Relaxed structures from a DFT study of S at the coherent interface of Cu(111) with two sheets of h-BN

They can include metastable forms and reference structures, such as a clean host or a free molecule. Learned potentials proposed many of the starting structures, and made any amorphous part.

A slab (B24Cu84N24S), relaxed in r2SCAN+rVV10 with the first 36 atoms held:
133
Lattice="7.5523 4.3603 0 -7.5523 4.3603 0 0 0 31.69" pbc="T T F"
B -1.234 2.165 9.799
B 1.283 2.165 9.799
N -2.493 2.891 9.792
N 0.024 2.891 9.792
N 2.542 2.891 9.792
B -5.011 4.345 9.799
B -2.493 4.345 9.799
B 0.024 4.345 9.799
B 2.542 4.345 9.799
B 5.059 4.345 9.799
N -6.269 5.071 9.792
N -3.752 5.072 9.792
N -1.234 5.072 9.792
N 1.283 5.072 9.792
N 3.801 5.072 9.792
N 6.318 5.072 9.792
B -3.752 6.525 9.799
B -1.234 6.525 9.799
B 1.283 6.525 9.799
B 3.801 6.525 9.799
N -2.493 7.251 9.792
N 0.024 7.252 9.792
N 2.542 7.252 9.792
B 0.024 8.705 9.799
Cu -2.493 2.891 12.914
Cu 0.024 2.891 12.914
Cu 2.542 2.891 12.914
Cu -6.269 5.071 12.914
Cu -3.752 5.072 12.914
Cu -1.234 5.072 12.914
Cu 1.283 5.072 12.914
Cu 3.801 5.072 12.914
Cu 6.318 5.072 12.914
Cu -2.493 7.251 12.914
Cu 0.024 7.252 12.914
Cu 2.542 7.252 12.914
B -1.233 0.714 6.501
N -3.751 2.167 6.498
N -1.233 2.167 6.498
N 1.284 2.167 6.498
B -5.01 2.894 6.501
B -2.492 2.894 6.501
B 0.025 2.894 6.501
B 2.543 2.894 6.501
N -7.527 4.347 6.498
N -5.01 4.347 6.498
N -2.492 4.347 6.498
N 0.025 4.347 6.498
N 2.543 4.347 6.498
N 5.06 4.347 6.498
B -6.268 5.074 6.501
B -3.751 5.074 6.501
B -1.233 5.074 6.501
B 1.284 5.074 6.501
B 3.802 5.074 6.501
N -3.751 6.527 6.498
N -1.233 6.527 6.498
N 1.284 6.527 6.498
B -2.492 7.254 6.501
B 0.025 7.254 6.501
Cu -1.236 2.164 14.947
Cu 1.284 2.164 14.947
Cu -5.011 4.346 14.947
Cu -2.493 4.345 14.947
Cu 0.024 4.344 14.946
Cu 2.542 4.345 14.947
Cu 5.06 4.346 14.947
Cu -3.751 6.526 14.946
Cu -1.233 6.525 14.947
Cu 1.282 6.524 14.947
Cu 3.799 6.525 14.946
Cu 0.024 8.705 14.948
Cu -2.489 1.442 16.999
Cu 0.029 1.442 16.996
Cu -6.264 3.62 16.996
Cu -3.746 3.621 16.996
Cu -1.229 3.62 16.997
Cu 1.288 3.622 16.996
Cu 3.806 3.622 16.996
Cu -5.004 5.802 16.997
Cu -2.487 5.801 16.996
Cu 0.029 5.8 16.999
Cu 2.546 5.802 16.997
Cu -1.23 7.981 16.997
Cu -1.232 0.714 19.05
Cu -6.264 5.075 19.049
Cu 0.028 7.253 19.049
Cu -5.006 2.893 19.053
Cu -2.49 2.897 19.055
Cu 0.028 2.895 19.053
Cu 2.546 2.895 19.054
Cu -3.747 5.074 19.054
Cu -1.232 5.074 19.055
Cu 1.29 5.072 19.055
Cu 3.803 5.072 19.055
Cu -2.491 7.253 19.054
Cu -3.744 2.165 21.113
Cu -1.23 2.165 21.104
Cu 1.285 2.165 21.105
Cu -7.524 4.347 21.101
Cu -5.009 4.346 21.105
Cu -2.49 4.347 21.12
Cu 2.546 4.347 21.12
Cu 5.065 4.347 21.106
Cu 0.028 4.352 21.113
Cu -3.752 6.525 21.114
Cu -1.23 6.529 21.105
Cu 1.286 6.529 21.104
Cu -2.475 1.435 23.174
Cu 0.03 1.431 23.167
Cu -6.273 3.627 23.167
Cu -3.757 3.626 23.154
Cu -1.225 3.609 23.154
Cu 1.287 3.609 23.154
Cu 3.82 3.627 23.153
Cu -5.014 5.797 23.171
Cu -2.476 5.811 23.153
Cu 0.031 5.816 23.174
Cu 2.538 5.811 23.154
Cu -1.218 7.988 23.168
Cu -4.993 2.89 25.193
Cu -2.506 2.914 25.185
Cu 0.032 2.908 25.192
Cu 2.57 2.915 25.184
Cu 1.296 5.05 25.185
Cu -3.718 5.085 25.184
Cu -1.233 5.05 25.184
Cu 3.783 5.083 25.184
Cu -2.497 7.25 25.192
Cu -1.295 0.754 25.257
Cu -6.19 5.117 25.25
Cu 0.031 7.178 25.257
S -7.511 4.354 26.842

A slab (B24Cu84N24S), relaxed in r2SCAN+rVV10 with the first 36 atoms held:
133
Lattice="7.5523 4.3603 0 -7.5523 4.3603 0 0 0 31.69" pbc="T T F"
B -1.234 2.165 9.799
B 1.283 2.165 9.799
N -2.493 2.891 9.792
N 0.024 2.891 9.792
N 2.542 2.891 9.792
B -5.011 4.345 9.799
B -2.493 4.345 9.799
B 0.024 4.345 9.799
B 2.542 4.345 9.799
B 5.059 4.345 9.799
N -6.269 5.071 9.792
N -3.752 5.072 9.792
N -1.234 5.072 9.792
N 1.283 5.072 9.792
N 3.801 5.072 9.792
N 6.318 5.072 9.792
B -3.752 6.525 9.799
B -1.234 6.525 9.799
B 1.283 6.525 9.799
B 3.801 6.525 9.799
N -2.493 7.251 9.792
N 0.024 7.252 9.792
N 2.542 7.252 9.792
B 0.024 8.705 9.799
Cu -2.493 2.891 12.914
Cu 0.024 2.891 12.914
Cu 2.542 2.891 12.914
Cu -6.269 5.071 12.914
Cu -3.752 5.072 12.914
Cu -1.234 5.072 12.914
Cu 1.283 5.072 12.914
Cu 3.801 5.072 12.914
Cu 6.318 5.072 12.914
Cu -2.493 7.251 12.914
Cu 0.024 7.252 12.914
Cu 2.542 7.252 12.914
N -1.234 2.165 6.493
N 1.284 2.165 6.493
B -2.492 2.891 6.495
B 0.025 2.891 6.495
B 2.543 2.891 6.495
N -5.01 4.345 6.493
N -2.492 4.345 6.493
N 0.025 4.345 6.493
N 2.543 4.345 6.493
N 5.06 4.345 6.493
B -6.268 5.072 6.495
B -3.751 5.072 6.495
B -1.234 5.072 6.495
B 1.284 5.072 6.495
B 3.801 5.072 6.495
B 6.319 5.072 6.495
N -3.751 6.525 6.493
N -1.234 6.525 6.493
N 1.284 6.525 6.493
N 3.801 6.525 6.493
B -2.492 7.252 6.495
B 0.025 7.252 6.495
B 2.543 7.252 6.495
N 0.025 8.705 6.493
Cu -3.752 2.165 14.948
Cu -1.234 2.165 14.948
Cu 1.283 2.165 14.948
Cu -5.011 4.344 14.948
Cu -2.494 4.344 14.948
Cu 0.023 4.345 14.948
Cu 2.543 4.345 14.948
Cu 5.059 4.345 14.948
Cu -3.752 6.526 14.948
Cu -1.234 6.525 14.948
Cu 1.282 6.525 14.948
Cu 0.024 8.705 14.947
Cu -2.487 1.441 16.997
Cu 0.03 1.441 17.002
Cu -6.265 3.622 16.998
Cu -3.747 3.621 17.002
Cu -1.229 3.62 16.998
Cu 1.288 3.621 16.997
Cu 3.805 3.621 17.001
Cu -5.006 5.801 16.997
Cu -2.487 5.801 16.995
Cu 0.029 5.802 17.002
Cu 2.546 5.803 16.995
Cu -1.229 7.982 16.997
Cu -1.232 0.713 19.058
Cu -5.008 2.892 19.053
Cu -2.488 2.893 19.057
Cu 0.028 2.895 19.058
Cu 2.545 2.893 19.057
Cu -6.265 5.074 19.059
Cu -3.747 5.076 19.053
Cu -1.233 5.074 19.053
Cu 1.289 5.074 19.053
Cu 3.804 5.075 19.053
Cu -2.488 7.253 19.053
Cu 0.028 7.256 19.057
Cu -3.747 2.166 21.11
Cu -1.229 2.166 21.117
Cu 1.285 2.166 21.12
Cu -7.525 4.349 21.117
Cu -5.003 4.345 21.11
Cu -2.488 4.345 21.111
Cu 2.543 4.347 21.113
Cu 5.057 4.344 21.11
Cu 0.028 4.352 21.11
Cu -3.75 6.525 21.113
Cu -1.231 6.528 21.11
Cu 1.286 6.53 21.111
Cu -2.485 5.802 23.143
Cu 2.549 5.804 23.143
Cu -2.479 1.432 23.171
Cu 0.03 1.442 23.189
Cu -6.258 3.636 23.172
Cu -3.732 3.615 23.16
Cu -1.214 3.619 23.172
Cu 1.276 3.621 23.173
Cu 3.795 3.615 23.159
Cu -5.012 5.792 23.173
Cu 0.031 5.817 23.16
Cu -1.233 7.995 23.171
Cu -4.983 2.881 25.183
Cu -2.495 2.901 25.201
Cu 2.561 2.903 25.201
Cu -3.72 5.067 25.184
Cu -1.23 5.101 25.183
Cu 1.294 5.102 25.184
Cu 3.785 5.066 25.182
Cu -2.506 7.241 25.183
Cu 0.032 7.246 25.201
Cu 0.035 2.961 25.273
Cu -6.204 5.047 25.273
Cu 6.268 5.043 25.267
S 0.027 1.44 26.875

A slab (B24Cu83N24S), relaxed in r2SCAN+rVV10 with the first 36 atoms held:
132
Lattice="7.5523 4.3603 0 -7.5523 4.3603 0 0 0 31.69" pbc="T T F"
B -1.234 2.165 9.799
B 1.283 2.165 9.799
N -2.493 2.891 9.792
N 0.024 2.891 9.792
N 2.542 2.891 9.792
B -5.011 4.345 9.799
B -2.493 4.345 9.799
B 0.024 4.345 9.799
B 2.542 4.345 9.799
B 5.059 4.345 9.799
N -6.269 5.071 9.792
N -3.752 5.072 9.792
N -1.234 5.072 9.792
N 1.283 5.072 9.792
N 3.801 5.072 9.792
N 6.318 5.072 9.792
B -3.752 6.525 9.799
B -1.234 6.525 9.799
B 1.283 6.525 9.799
B 3.801 6.525 9.799
N -2.493 7.251 9.792
N 0.024 7.252 9.792
N 2.542 7.252 9.792
B 0.024 8.705 9.799
Cu -2.493 2.891 12.914
Cu 0.024 2.891 12.914
Cu 2.542 2.891 12.914
Cu -6.269 5.071 12.914
Cu -3.752 5.072 12.914
Cu -1.234 5.072 12.914
Cu 1.283 5.072 12.914
Cu 3.801 5.072 12.914
Cu 6.318 5.072 12.914
Cu -2.493 7.251 12.914
Cu 0.024 7.252 12.914
Cu 2.542 7.252 12.914
B -1.237 0.714 6.498
N -3.754 2.168 6.496
N -1.237 2.168 6.496
N 1.281 2.168 6.496
B -5.013 2.894 6.498
B -2.495 2.894 6.498
B 0.022 2.894 6.498
B 2.539 2.894 6.498
N -7.53 4.348 6.496
N -5.013 4.348 6.496
N -2.495 4.348 6.496
N 0.022 4.348 6.496
N 2.539 4.348 6.496
N 5.057 4.348 6.496
B -6.272 5.074 6.498
B -3.754 5.074 6.498
B -1.237 5.074 6.498
B 1.281 5.074 6.498
B 3.798 5.074 6.498
N -3.754 6.528 6.496
N -1.237 6.528 6.496
N 1.281 6.528 6.496
B -2.495 7.255 6.498
B 0.022 7.255 6.498
Cu -3.751 2.166 14.948
Cu -1.234 2.167 14.948
Cu 1.285 2.165 14.949
Cu -7.526 4.347 14.948
Cu -5.01 4.347 14.949
Cu -2.492 4.346 14.948
Cu 0.025 4.346 14.948
Cu 2.543 4.346 14.948
Cu 5.061 4.346 14.948
Cu -3.749 6.527 14.948
Cu -1.232 6.527 14.948
Cu 1.284 6.525 14.947
Cu -2.486 1.444 17
Cu 0.03 1.443 16.999
Cu -6.263 3.622 16.999
Cu -3.745 3.622 17
Cu -1.228 3.623 17
Cu 1.289 3.623 17
Cu 3.808 3.624 16.999
Cu -5.002 5.804 16.998
Cu -2.485 5.804 16.999
Cu 0.032 5.803 17
Cu 2.548 5.803 17
Cu -1.228 7.983 17
Cu -6.26 5.078 19.049
Cu -1.226 0.716 19.058
Cu -5.001 2.897 19.058
Cu -2.482 2.898 19.059
Cu 0.033 2.899 19.058
Cu 2.551 2.899 19.057
Cu -3.742 5.078 19.057
Cu -1.225 5.08 19.052
Cu 1.293 5.08 19.059
Cu 3.811 5.078 19.052
Cu -2.486 7.258 19.059
Cu 0.032 7.259 19.058
Cu -3.736 2.169 21.114
Cu -1.222 2.17 21.116
Cu 1.292 2.174 21.108
Cu -2.476 4.349 21.114
Cu 5.06 4.348 21.116
Cu -7.521 4.351 21.11
Cu -5 4.351 21.108
Cu 0.034 4.36 21.114
Cu 2.552 4.361 21.115
Cu -3.746 6.53 21.116
Cu -1.234 6.527 21.116
Cu 1.292 6.536 21.116
Cu -2.467 1.435 23.17
Cu 0.045 1.442 23.155
Cu -6.258 3.639 23.156
Cu -3.734 3.623 23.152
Cu -1.206 3.62 23.168
Cu 1.294 3.635 23.153
Cu 3.795 3.619 23.17
Cu -5.009 5.802 23.152
Cu -2.497 5.797 23.17
Cu 0.033 5.827 23.17
Cu 2.556 5.826 23.168
Cu -1.231 7.983 23.155
Cu -1.223 0.72 25.218
Cu -4.996 2.9 25.214
Cu -2.482 2.901 25.183
Cu 0.037 2.903 25.213
Cu 2.553 2.901 25.215
Cu -3.741 5.08 25.215
Cu -1.224 5.083 25.206
Cu 1.295 5.08 25.184
Cu 3.814 5.079 25.206
Cu -2.481 7.262 25.186
Cu 0.035 7.261 25.219
S -6.261 5.076 25.512

A slab (B24Cu84N24S), relaxed in r2SCAN+rVV10 with the first 36 atoms held:
133
Lattice="7.5523 4.3603 0 -7.5523 4.3603 0 0 0 31.69" pbc="T T F"
B -1.234 2.165 9.799
B 1.283 2.165 9.799
N -2.493 2.891 9.792
N 0.024 2.891 9.792
N 2.542 2.891 9.792
B -5.011 4.345 9.799
B -2.493 4.345 9.799
B 0.024 4.345 9.799
B 2.542 4.345 9.799
B 5.059 4.345 9.799
N -6.269 5.071 9.792
N -3.752 5.072 9.792
N -1.234 5.072 9.792
N 1.283 5.072 9.792
N 3.801 5.072 9.792
N 6.318 5.072 9.792
B -3.752 6.525 9.799
B -1.234 6.525 9.799
B 1.283 6.525 9.799
B 3.801 6.525 9.799
N -2.493 7.251 9.792
N 0.024 7.252 9.792
N 2.542 7.252 9.792
B 0.024 8.705 9.799
Cu -2.493 2.891 12.914
Cu 0.024 2.891 12.914
Cu 2.542 2.891 12.914
Cu -6.269 5.071 12.914
Cu -3.752 5.072 12.914
Cu -1.234 5.072 12.914
Cu 1.283 5.072 12.914
Cu 3.801 5.072 12.914
Cu 6.318 5.072 12.914
Cu -2.493 7.251 12.914
Cu 0.024 7.252 12.914
Cu 2.542 7.252 12.914
S -7.52 4.35 4.477
B -1.27 0.739 6.415
N -7.523 4.349 6.365
B -6.223 5.099 6.417
B 0.029 7.208 6.415
N -3.748 2.169 6.522
N -1.233 2.177 6.513
N 1.292 2.177 6.514
B -5.003 2.894 6.513
B -2.491 2.899 6.525
B 0.03 2.898 6.513
B 2.55 2.9 6.526
N -4.996 4.348 6.514
N -2.488 4.349 6.538
N 0.029 4.347 6.522
N 2.547 4.349 6.538
N 5.055 4.348 6.512
B -3.741 5.076 6.526
B -1.231 5.07 6.525
B 1.29 5.071 6.525
B 3.8 5.077 6.525
N -3.745 6.53 6.522
N -1.234 6.521 6.512
N 1.293 6.521 6.513
B -2.491 7.254 6.512
Cu -1.235 2.165 14.948
Cu 1.283 2.164 14.948
Cu -5.011 4.345 14.948
Cu -2.493 4.345 14.948
Cu 0.024 4.345 14.948
Cu 2.542 4.345 14.948
Cu 5.059 4.345 14.948
Cu -3.752 6.525 14.948
Cu -1.235 6.525 14.948
Cu 1.283 6.525 14.948
Cu 3.8 6.525 14.948
Cu 0.024 8.705 14.948
Cu -2.488 1.441 16.999
Cu 0.029 1.441 16.999
Cu -6.264 3.621 16.999
Cu -3.747 3.621 16.999
Cu -1.23 3.621 16.999
Cu 1.288 3.621 16.999
Cu 3.805 3.621 16.999
Cu -5.006 5.801 16.999
Cu -2.488 5.801 16.999
Cu 0.029 5.801 16.999
Cu 2.547 5.801 16.999
Cu -1.23 7.981 16.999
Cu -1.232 0.713 19.055
Cu -5.008 2.893 19.055
Cu -2.49 2.893 19.055
Cu 0.027 2.893 19.055
Cu 2.545 2.893 19.055
Cu -6.266 5.073 19.055
Cu -3.749 5.073 19.055
Cu -1.232 5.073 19.055
Cu 1.286 5.073 19.055
Cu 3.803 5.073 19.055
Cu -2.49 7.253 19.055
Cu 0.027 7.253 19.055
Cu -3.749 2.166 21.113
Cu -1.232 2.166 21.113
Cu 1.286 2.166 21.113
Cu -7.525 4.346 21.113
Cu -5.008 4.346 21.113
Cu -2.49 4.346 21.113
Cu 0.027 4.346 21.113
Cu 2.545 4.346 21.113
Cu 5.062 4.346 21.113
Cu -3.749 6.527 21.113
Cu -1.232 6.527 21.113
Cu 1.286 6.527 21.113
Cu -2.485 1.442 23.164
Cu 0.032 1.442 23.164
Cu -6.261 3.623 23.164
Cu -3.744 3.623 23.164
Cu -1.227 3.623 23.164
Cu 1.291 3.623 23.164
Cu 3.808 3.623 23.164
Cu -5.003 5.803 23.164
Cu -2.485 5.803 23.164
Cu 0.032 5.803 23.164
Cu 2.55 5.803 23.164
Cu -1.227 7.983 23.164
Cu -1.227 0.715 25.202
Cu -5.004 2.895 25.202
Cu -2.486 2.895 25.202
Cu 0.031 2.895 25.202
Cu 2.549 2.895 25.202
Cu -6.262 5.076 25.202
Cu -3.745 5.076 25.202
Cu -1.227 5.076 25.202
Cu 1.29 5.076 25.202
Cu 3.808 5.076 25.202
Cu -2.486 7.256 25.202
Cu 0.031 7.256 25.202

A slab (B24Cu84N24S), relaxed in r2SCAN+rVV10 with the first 36 atoms held:
133
Lattice="7.5523 4.3603 0 -7.5523 4.3603 0 0 0 31.69" pbc="T T F"
B -1.234 2.165 9.799
B 1.283 2.165 9.799
N -2.493 2.891 9.792
N 0.024 2.891 9.792
N 2.542 2.891 9.792
B -5.011 4.345 9.799
B -2.493 4.345 9.799
B 0.024 4.345 9.799
B 2.542 4.345 9.799
B 5.059 4.345 9.799
N -6.269 5.071 9.792
N -3.752 5.072 9.792
N -1.234 5.072 9.792
N 1.283 5.072 9.792
N 3.801 5.072 9.792
N 6.318 5.072 9.792
B -3.752 6.525 9.799
B -1.234 6.525 9.799
B 1.283 6.525 9.799
B 3.801 6.525 9.799
N -2.493 7.251 9.792
N 0.024 7.252 9.792
N 2.542 7.252 9.792
B 0.024 8.705 9.799
Cu -2.493 2.891 12.914
Cu 0.024 2.891 12.914
Cu 2.542 2.891 12.914
Cu -6.269 5.071 12.914
Cu -3.752 5.072 12.914
Cu -1.234 5.072 12.914
Cu 1.283 5.072 12.914
Cu 3.801 5.072 12.914
Cu 6.318 5.072 12.914
Cu -2.493 7.251 12.914
Cu 0.024 7.252 12.914
Cu 2.542 7.252 12.914
S -1.243 2.17 4.474
N -1.242 2.169 6.362
B -2.542 2.92 6.413
B 0.057 2.92 6.413
B 6.31 5.029 6.413
N 1.284 2.169 6.511
B 2.539 2.897 6.524
N 5.046 4.342 6.511
N -5.02 4.35 6.521
N -2.505 4.358 6.511
N 0.02 4.358 6.511
N 2.535 4.35 6.521
B -6.275 5.075 6.51
B -3.763 5.08 6.524
B -1.242 5.079 6.51
B 1.278 5.08 6.524
B 3.79 5.075 6.51
N -3.76 6.53 6.536
N -1.242 6.528 6.521
N 1.275 6.53 6.536
N 3.783 6.529 6.511
B -2.503 7.252 6.524
B 0.018 7.252 6.524
B 2.528 7.258 6.524
N 0.021 8.702 6.511
Cu -1.234 2.165 14.949
Cu 1.283 2.165 14.948
Cu -5.011 4.345 14.948
Cu -2.493 4.345 14.948
Cu 0.024 4.345 14.948
Cu 2.542 4.345 14.948
Cu 5.059 4.345 14.948
Cu -3.752 6.525 14.948
Cu -1.234 6.525 14.948
Cu 1.283 6.525 14.948
Cu 3.8 6.525 14.948
Cu 0.024 8.705 14.948
Cu -2.488 1.441 16.999
Cu 0.03 1.441 16.999
Cu -6.264 3.621 16.999
Cu -3.746 3.621 16.999
Cu -1.229 3.621 16.999
Cu 1.289 3.621 16.999
Cu 3.806 3.621 16.999
Cu -5.005 5.802 16.999
Cu -2.488 5.802 16.999
Cu 0.03 5.802 16.999
Cu 2.547 5.802 16.999
Cu -1.229 7.982 16.999
Cu -1.231 0.714 19.056
Cu -5.007 2.894 19.056
Cu -2.489 2.894 19.056
Cu 0.028 2.894 19.056
Cu 2.546 2.894 19.056
Cu -6.265 5.074 19.056
Cu -3.748 5.074 19.056
Cu -1.231 5.074 19.056
Cu 1.287 5.074 19.056
Cu 3.804 5.074 19.056
Cu -2.489 7.254 19.056
Cu 0.028 7.254 19.056
Cu -3.748 2.167 21.113
Cu -1.23 2.167 21.113
Cu 1.287 2.167 21.113
Cu -7.524 4.347 21.113
Cu -5.007 4.347 21.113
Cu -2.489 4.347 21.113
Cu 0.028 4.347 21.113
Cu 2.546 4.347 21.113
Cu 5.063 4.347 21.113
Cu -3.748 6.527 21.113
Cu -1.23 6.527 21.113
Cu 1.287 6.527 21.113
Cu -2.484 1.443 23.164
Cu 0.034 1.443 23.164
Cu -6.26 3.624 23.164
Cu -3.743 3.624 23.164
Cu -1.225 3.624 23.164
Cu 1.292 3.624 23.164
Cu 3.81 3.624 23.164
Cu -5.001 5.804 23.164
Cu -2.484 5.804 23.164
Cu 0.034 5.804 23.164
Cu 2.551 5.804 23.164
Cu -1.225 7.984 23.164
Cu -1.226 0.716 25.203
Cu -5.002 2.896 25.203
Cu -2.485 2.896 25.203
Cu 0.033 2.896 25.203
Cu 2.55 2.896 25.203
Cu -6.261 5.077 25.203
Cu -3.743 5.077 25.203
Cu -1.226 5.077 25.203
Cu 1.292 5.077 25.203
Cu 3.809 5.077 25.203
Cu -2.485 7.257 25.203
Cu 0.033 7.257 25.203

A slab (B24Cu84N24), relaxed in r2SCAN+rVV10 with the first 36 atoms held:
132
Lattice="7.5523 4.3603 0 -7.5523 4.3603 0 0 0 31.69" pbc="T T F"
B -1.234 2.165 9.799
B 1.283 2.165 9.799
N -2.493 2.891 9.792
N 0.024 2.891 9.792
N 2.542 2.891 9.792
B -5.011 4.345 9.799
B -2.493 4.345 9.799
B 0.024 4.345 9.799
B 2.542 4.345 9.799
B 5.059 4.345 9.799
N -6.269 5.071 9.792
N -3.752 5.072 9.792
N -1.234 5.072 9.792
N 1.283 5.072 9.792
N 3.801 5.072 9.792
N 6.318 5.072 9.792
B -3.752 6.525 9.799
B -1.234 6.525 9.799
B 1.283 6.525 9.799
B 3.801 6.525 9.799
N -2.493 7.251 9.792
N 0.024 7.252 9.792
N 2.542 7.252 9.792
B 0.024 8.705 9.799
Cu -2.493 2.891 12.914
Cu 0.024 2.891 12.914
Cu 2.542 2.891 12.914
Cu -6.269 5.071 12.914
Cu -3.752 5.072 12.914
Cu -1.234 5.072 12.914
Cu 1.283 5.072 12.914
Cu 3.801 5.072 12.914
Cu 6.318 5.072 12.914
Cu -2.493 7.251 12.914
Cu 0.024 7.252 12.914
Cu 2.542 7.252 12.914
B -1.192 0.719 6.501
N -3.709 2.172 6.499
N -1.192 2.172 6.499
N 1.326 2.172 6.5
B -4.968 2.899 6.502
B -2.451 2.899 6.502
B 0.067 2.899 6.501
B 2.584 2.899 6.502
N -7.486 4.352 6.499
N -4.968 4.353 6.501
N -2.451 4.353 6.5
N 0.067 4.353 6.499
N 2.584 4.353 6.499
N 5.102 4.353 6.499
B -6.227 5.079 6.502
B -3.709 5.079 6.503
B -1.192 5.079 6.501
B 1.326 5.079 6.501
B 3.843 5.079 6.501
N -3.709 6.533 6.5
N -1.192 6.533 6.499
N 1.326 6.533 6.499
B -2.451 7.259 6.502
B 0.067 7.259 6.501
Cu -3.751 2.165 14.949
Cu -1.234 2.165 14.949
Cu 1.284 2.165 14.949
Cu -7.527 4.346 14.949
Cu -5.01 4.346 14.949
Cu -2.492 4.346 14.948
Cu 0.025 4.346 14.949
Cu 2.542 4.346 14.948
Cu 5.06 4.345 14.949
Cu -3.751 6.526 14.949
Cu -1.234 6.526 14.949
Cu 1.284 6.526 14.949
Cu -2.486 1.442 16.999
Cu 0.031 1.442 17
Cu -6.262 3.623 17
Cu -3.745 3.623 16.999
Cu -1.228 3.623 16.999
Cu 1.29 3.623 16.999
Cu 3.807 3.623 16.999
Cu -5.004 5.803 17
Cu -2.486 5.803 16.999
Cu 0.031 5.803 16.999
Cu 2.549 5.803 16.999
Cu -1.228 7.983 16.999
Cu -1.228 0.715 19.056
Cu -5.005 2.896 19.056
Cu -2.487 2.896 19.056
Cu 0.03 2.896 19.056
Cu 2.548 2.896 19.056
Cu -6.263 5.076 19.057
Cu -3.746 5.076 19.056
Cu -1.228 5.076 19.056
Cu 1.289 5.076 19.056
Cu 3.806 5.076 19.056
Cu -2.487 7.256 19.056
Cu 0.03 7.256 19.056
Cu -3.745 2.17 21.113
Cu -1.228 2.17 21.113
Cu 1.29 2.17 21.113
Cu -7.521 4.35 21.114
Cu -5.003 4.35 21.113
Cu -2.486 4.35 21.113
Cu 0.031 4.349 21.113
Cu 2.549 4.35 21.113
Cu 5.066 4.35 21.113
Cu -3.745 6.53 21.113
Cu -1.228 6.53 21.113
Cu 1.29 6.53 21.113
Cu -2.481 1.446 23.164
Cu 0.037 1.448 23.164
Cu -6.256 3.626 23.164
Cu -3.738 3.626 23.165
Cu -1.222 3.627 23.165
Cu 1.296 3.627 23.165
Cu 3.812 3.626 23.165
Cu -4.998 5.807 23.164
Cu -2.481 5.806 23.165
Cu 0.037 5.806 23.164
Cu 2.555 5.806 23.165
Cu -1.223 7.986 23.164
Cu -1.221 0.718 25.202
Cu -4.998 2.899 25.203
Cu -2.48 2.899 25.203
Cu 0.036 2.9 25.203
Cu 2.553 2.899 25.203
Cu -6.259 5.079 25.202
Cu -3.741 5.079 25.203
Cu -1.223 5.081 25.203
Cu 1.295 5.081 25.203
Cu 3.813 5.079 25.203
Cu -2.482 7.26 25.203
Cu 0.036 7.262 25.202
